Relaxed point defects in Mg7SiN6 (Ibam)

Each is one defect in a periodic cell, named by the atoms that it adds and removes. Nearby atoms may have rearranged, and its site needn't be the most stable one. Unless it was free, the lattice is the bulk crystal's, which may come from another functional.

O in place of one N atom (Mg42N35OSi6, charge -1), loosely relaxed in r2SCAN:
84
Lattice="0 10.1981 0 -8.1726 5.0991 -5.6991 -8.1726 5.0991 5.6991" pbc="T T T"
Mg -7.491 7.856 -4.293
Mg -8.831 12.533 -4.222
N -6.456 6.047 -3.841
N -9.86 14.304 -3.795
N -9.172 9.061 -3.611
N -7.065 11.198 -3.59
Mg -8.162 5.119 -2.86
Si -5.422 5.062 -2.87
Mg -5.356 10.064 -2.938
Mg -10.986 10.225 -2.934
Si -10.909 15.309 -2.859
Si -8.307 10.305 -2.766
N -9.445 11.524 -2.304
N -4.355 6.147 -1.989
N -12.591 9.126 -1.964
N -3.742 11.244 -1.987
N -11.961 14.19 -2.006
N -6.491 14.219 -1.955
N -9.871 16.354 -1.927
Mg -5.981 7.468 -1.459
Mg -2.117 2.323 -1.383
Mg -11.504 7.43 -1.357
Mg -8.807 7.889 -1.383
Mg -7.58 12.536 -1.382
Mg -4.845 12.949 -1.379
Mg -3.305 7.86 -1.339
Mg -13.059 12.507 -1.335
Mg -10.362 13.003 -1.344
Mg -14.211 18.046 -1.341
O -7.97 9.739 -1.202
N -7.467 6.725 -0.079
Mg -9.62 10.539 -0.139
N -14.307 13.733 -0.054
Mg -12.436 14.857 -0.059
N -0.675 1.597 0.003
N -3.385 3.503 0.034
Mg -1.518 4.634 0.02
Mg -6.983 4.679 -0.021
Mg -3.895 5.516 -0.034
N -2.037 6.655 0.032
N -10.286 8.554 0.024
N -4.768 8.643 0.021
Mg -12.071 9.752 0.033
Mg -1.179 9.776 0.003
Mg -15.15 10.586 -0.02
Mg -4.236 10.649 -0.014
N -11.593 11.762 0.009
N -6.098 11.824 0.018
N -8.851 13.698 -0.024
Mg -14.821 15.727 0.05
Mg -9.367 15.723 0.016
N -12.96 16.858 0.003
N -15.661 18.757 0.042
Mg -6.61 9.836 0.146
Mg -6.032 7.428 1.315
Mg -8.753 7.882 1.338
Mg -10.295 12.894 1.314
Mg -2.118 2.314 1.388
Mg -11.478 7.386 1.375
Mg -3.32 7.867 1.43
Mg -7.587 12.537 1.357
Mg -4.868 12.968 1.372
Mg -14.211 18.041 1.413
Mg -13.04 12.578 1.454
N -11.786 14.272 1.806
N -4.457 6.153 1.901
N -9.184 11.209 1.871
N -6.53 14.226 1.95
N -9.754 6.197 2.004
N -12.537 9.051 2.005
N -7.095 9.081 2.033
N -3.801 11.293 1.988
Si -5.478 5.092 2.838
Mg -10.869 10.171 2.787
Si -10.827 15.289 2.823
Si -8.17 10.19 2.856
Mg -5.454 10.183 2.91
Mg -8.157 15.284 2.873
N -6.51 6.149 3.753
N -9.235 9.139 3.755
N -7.142 11.278 3.756
N -9.828 14.2 3.762
Mg -7.581 7.867 4.311
Mg -8.746 12.521 4.411

O in place of one N atom (Mg42N35OSi6, atomic moments summing to 0.4 μB), loosely relaxed in r2SCAN:
84
Lattice="0 10.1981 0 -8.1726 5.0991 -5.6991 -8.1726 5.0991 5.6991" pbc="T T T"
Mg -7.553 7.838 -4.387
Mg -8.82 12.527 -4.213
N -6.498 6.131 -3.763
N -9.872 14.277 -3.78
N -9.143 9.049 -3.631
N -7.047 11.176 -3.598
Si -5.432 5.082 -2.865
Mg -10.971 10.218 -2.938
Mg -5.317 10.154 -2.917
Si -10.921 15.3 -2.856
Mg -8.182 5.111 -2.849
Si -8.283 10.285 -2.779
N -9.397 11.468 -2.215
N -4.357 6.148 -1.978
N -12.584 9.113 -1.984
N -3.737 11.273 -1.985
N -11.965 14.203 -1.98
N -6.493 14.213 -1.971
N -9.877 6.165 -1.947
Mg -2.128 2.338 -1.362
Mg -11.512 7.42 -1.354
Mg -5.98 7.429 -1.424
Mg -8.835 7.869 -1.376
Mg -3.3 7.866 -1.382
Mg -13.054 12.51 -1.359
Mg -7.587 12.546 -1.377
Mg -10.364 12.999 -1.354
O -7.792 9.584 -1.325
Mg -4.854 12.962 -1.347
Mg -14.212 18.053 -1.322
N -7.47 6.721 -0.095
Mg -9.614 10.553 -0.146
N -0.685 1.596 -0.002
Mg -1.518 4.638 0.01
Mg -6.987 4.677 -0.024
Mg -3.888 5.52 -0.025
N -2.03 6.658 0.045
N -10.267 8.575 0.014
N -4.79 8.646 -0.042
Mg -12.059 9.761 0.002
Mg -1.174 9.777 0.014
Mg -15.145 10.6 0.002
Mg -4.243 10.656 -0.012
N -11.602 11.772 0.003
N -6.117 11.821 0.012
N -14.315 13.72 -0.048
N -8.862 13.708 -0.028
Mg -12.431 14.845 -0.028
Mg -9.363 15.725 0.003
N -12.951 16.851 0.019
N -3.391 3.508 0.056
Mg -14.814 15.72 0.054
N -15.653 18.773 0.074
Mg -6.61 9.835 0.174
Mg -6.04 7.42 1.322
Mg -8.757 7.878 1.343
Mg -10.3 12.894 1.311
Mg -2.133 2.306 1.401
Mg -11.477 7.41 1.376
Mg -3.326 7.873 1.383
Mg -7.595 12.549 1.357
Mg -13.049 12.568 1.415
Mg -4.874 12.968 1.396
Mg -14.206 18.045 1.427
N -4.449 6.173 1.916
N -9.174 11.205 1.854
N -11.829 14.238 1.88
N -6.529 14.237 1.939
N -9.771 6.181 1.974
N -12.562 9.098 1.957
N -3.815 11.275 1.983
N -7.087 9.071 2.055
Si -5.475 5.093 2.837
Mg -10.879 10.18 2.763
Si -10.827 15.292 2.835
Si -8.172 10.194 2.86
Mg -5.458 10.192 2.946
Mg -8.157 15.284 2.869
N -9.253 9.139 3.738
N -6.508 6.142 3.761
N -7.152 11.281 3.774
N -9.815 14.211 3.768
Mg -7.579 7.869 4.267
Mg -8.74 12.532 4.428

O in place of one N atom (Mg112N95OSi16, charge +1), relaxed in r2SCAN:
224
Lattice="-10.8969 10.1981 0 -10.8969 -10.1981 0 0 10.1981 11.3982" pbc="T T T"
N -11.602 -8.62 0
N -14.327 -6.68 0
N -8.877 -6.691 0.001
Mg -12.449 -5.543 0
Mg -6.993 -5.534 0
Mg -14.811 -4.663 0
Mg -9.363 -4.692 0
N -7.493 -3.508 -0.001
N -15.644 -1.582 0.001
O -10.144 -1.572 0.002
N -4.742 -1.584 0
Mg -17.536 -0.443 0
Mg -6.616 -0.434 0
Mg -1.183 -0.442 0
Mg -20.611 0.431 0.001
Mg -15.183 0.442 0
Mg -4.26 0.435 0
Mg -9.749 0.459 0.002
N -17.052 1.578 0
N -11.606 1.559 0
N -6.151 1.58 0
N -14.324 3.513 0.001
N -8.884 3.504 0
Mg -12.436 4.663 0
Mg -6.993 4.651 0
Mg -14.8 5.531 0
Mg -9.356 5.528 0
N -12.917 6.677 0
N -7.471 6.672 0
N -10.195 8.611 0
Mg -10.325 -7.443 1.366
Mg -16.926 -2.774 1.368
Mg -11.533 -2.817 1.428
Mg -6.014 -2.763 1.365
Mg -8.723 -2.37 1.395
Mg -14.215 -2.327 1.376
Mg -18.496 2.331 1.368
Mg -13.05 2.336 1.365
Mg -7.601 2.321 1.367
Mg -2.153 2.328 1.367
Mg -15.772 2.764 1.369
Mg -10.326 2.76 1.375
Mg -4.877 2.76 1.367
Mg -11.472 7.428 1.367
Mg -14.193 7.857 1.367
Mg -8.75 7.857 1.367
N -9.86 -4.013 1.932
N -12.531 -1.072 1.947
N -7.128 -1.081 1.944
N -9.245 1.037 1.941
N -11.956 -6.178 1.958
N -15.29 -4.029 1.96
N -18.014 -1.084 1.961
N -20.126 1.073 1.964
N -14.668 1.068 1.954
N -3.783 1.072 1.963
N -17.405 4.025 1.958
N -11.955 4.016 1.959
N -6.508 4.014 1.962
N -15.291 6.17 1.96
N -9.842 6.169 1.963
N -12.567 9.115 1.963
Si -10.9 -5.103 2.842
Mg -16.343 -0.007 2.843
Si -13.61 -0.002 2.844
Si -8.177 -0.012 2.844
Mg -5.451 -0.002 2.847
Si -16.347 5.097 2.85
Mg -13.622 5.094 2.849
Si -10.9 5.094 2.849
Mg -8.173 5.092 2.845
Si -5.453 5.092 2.847
Si -13.623 10.193 2.849
Mg -10.898 10.193 2.842
Si -8.172 10.193 2.848
Mg -10.898 0.011 2.902
Mg -19.069 5.095 2.852
Mg -2.732 5.089 2.852
N -11.955 -4.011 3.714
N -14.666 -1.092 3.715
N -9.229 -1.092 3.734
N -18.01 1.071 3.733
N -12.566 1.071 3.748
N -7.128 1.072 3.73
N -20.735 4.031 3.732
N -15.291 4.017 3.736
N -9.84 4.011 3.729
N -4.394 4.018 3.736
N -17.406 6.175 3.736
N -11.955 6.167 3.741
N -6.508 6.17 3.733
N -14.682 9.12 3.739
N -9.231 9.117 3.732
N -12.563 11.274 3.728
Mg -10.327 -2.764 4.349
Mg -13.052 -2.34 4.347
Mg -19.642 2.33 4.322
Mg -14.196 2.329 4.338
Mg -8.745 2.334 4.347
Mg -3.3 2.328 4.327
Mg -16.92 2.759 4.334
Mg -11.473 2.765 4.338
Mg -6.026 2.761 4.328
Mg -15.772 7.431 4.337
Mg -10.323 7.427 4.321
Mg -4.875 7.425 4.325
Mg -13.047 7.86 4.324
Mg -7.598 7.861 4.319
Mg -11.473 12.962 4.327
Mg -7.6 -2.343 4.351
N -11.601 -1.584 5.703
Mg -15.159 -0.445 5.691
Mg -9.711 -0.444 5.71
Mg -12.083 0.434 5.714
Mg -6.632 0.435 5.7
N -15.643 1.574 5.702
N -10.193 1.576 5.703
N -4.746 1.574 5.696
N -18.368 3.513 5.695
N -12.917 3.518 5.705
N -7.471 3.513 5.703
N -2.02 3.517 5.693
Mg -20.254 4.659 5.703
Mg -14.806 4.658 5.699
Mg -9.356 4.66 5.694
Mg -3.909 4.658 5.699
Mg -17.886 5.53 5.703
Mg -12.438 5.536 5.705
Mg -6.989 5.53 5.695
Mg -1.542 5.535 5.694
N -19.775 6.676 5.707
N -14.324 6.676 5.702
N -8.878 6.676 5.692
N -3.428 6.676 5.696
N -17.048 8.614 5.709
N -11.601 8.614 5.696
N -6.151 8.615 5.69
Mg -15.159 9.753 5.707
Mg -9.711 9.754 5.69
Mg -12.083 10.632 5.684
Mg -6.632 10.633 5.699
N -10.193 11.774 5.694
Mg -10.327 7.433 7.049
Mg -7.599 7.855 7.048
Mg -8.744 12.533 7.049
Mg -10.322 -2.772 7.077
Mg -14.197 2.329 7.071
Mg -8.744 2.33 7.076
Mg -16.923 2.76 7.07
Mg -11.473 2.762 7.071
Mg -6.023 2.758 7.064
Mg -15.772 7.424 7.073
Mg -4.875 7.43 7.062
Mg -18.495 7.861 7.079
Mg -13.052 7.859 7.052
Mg -2.15 7.86 7.075
Mg -14.196 12.528 7.06
Mg -11.472 12.962 7.06
N -12.566 11.268 7.65
N -9.232 -1.082 7.667
N -12.563 1.075 7.67
N -7.113 1.07 7.666
N -15.291 4.018 7.661
N -9.838 4.031 7.663
N -4.394 4.017 7.662
N -17.405 6.17 7.666
N -11.955 6.188 7.687
N -6.509 6.175 7.663
N -1.058 6.167 7.658
N -14.667 9.106 7.683
N -9.229 9.104 7.667
N -3.785 9.118 7.659
N -7.129 11.269 7.668
N -9.84 14.209 7.668
Mg -13.63 5.09 8.547
Mg -8.172 5.095 8.546
Si -5.45 5.096 8.549
Mg -10.898 10.208 8.497
Si -2.727 10.194 8.549
Mg -13.622 15.293 8.55
Si -10.899 15.291 8.549
Mg -10.898 -0.006 8.557
Si -16.35 5.092 8.551
Si -10.899 5.093 8.556
Si -19.07 10.193 8.551
Mg -16.343 10.191 8.556
Si -13.611 10.197 8.554
Si -8.178 10.186 8.556
Mg -5.45 10.196 8.55
Mg -8.174 15.29 8.553
N -9.23 1.073 9.436
N -11.955 4.02 9.44
N -6.509 4.026 9.44
N -15.291 6.17 9.438
N -4.394 6.171 9.438
N -18.014 9.114 9.437
N -12.532 9.126 9.449
N -1.67 9.115 9.434
N -14.668 11.266 9.446
N -3.784 11.27 9.436
N -11.954 14.215 9.439
N -6.509 14.212 9.437
N -9.842 16.368 9.435
N -9.86 6.185 9.466
N -7.127 9.116 9.453
N -9.245 11.234 9.46
Mg -13.05 2.329 10.031
Mg -7.6 2.332 10.031
Mg -10.325 2.755 10.033
Mg -16.927 7.424 10.03
Mg -11.539 7.376 9.961
Mg -6.015 7.434 10.033
Mg -8.726 7.831 10.001
Mg -19.648 7.858 10.031
Mg -14.217 7.873 10.021
Mg -3.297 7.858 10.031
Mg -13.051 12.536 10.034
Mg -7.602 12.52 10.033
Mg -15.772 12.962 10.03
Mg -10.326 12.957 10.025
Mg -4.877 12.958 10.032
Mg -11.472 17.626 10.031
N -12.906 6.694 11.397
Mg -12.16 9.781 11.397
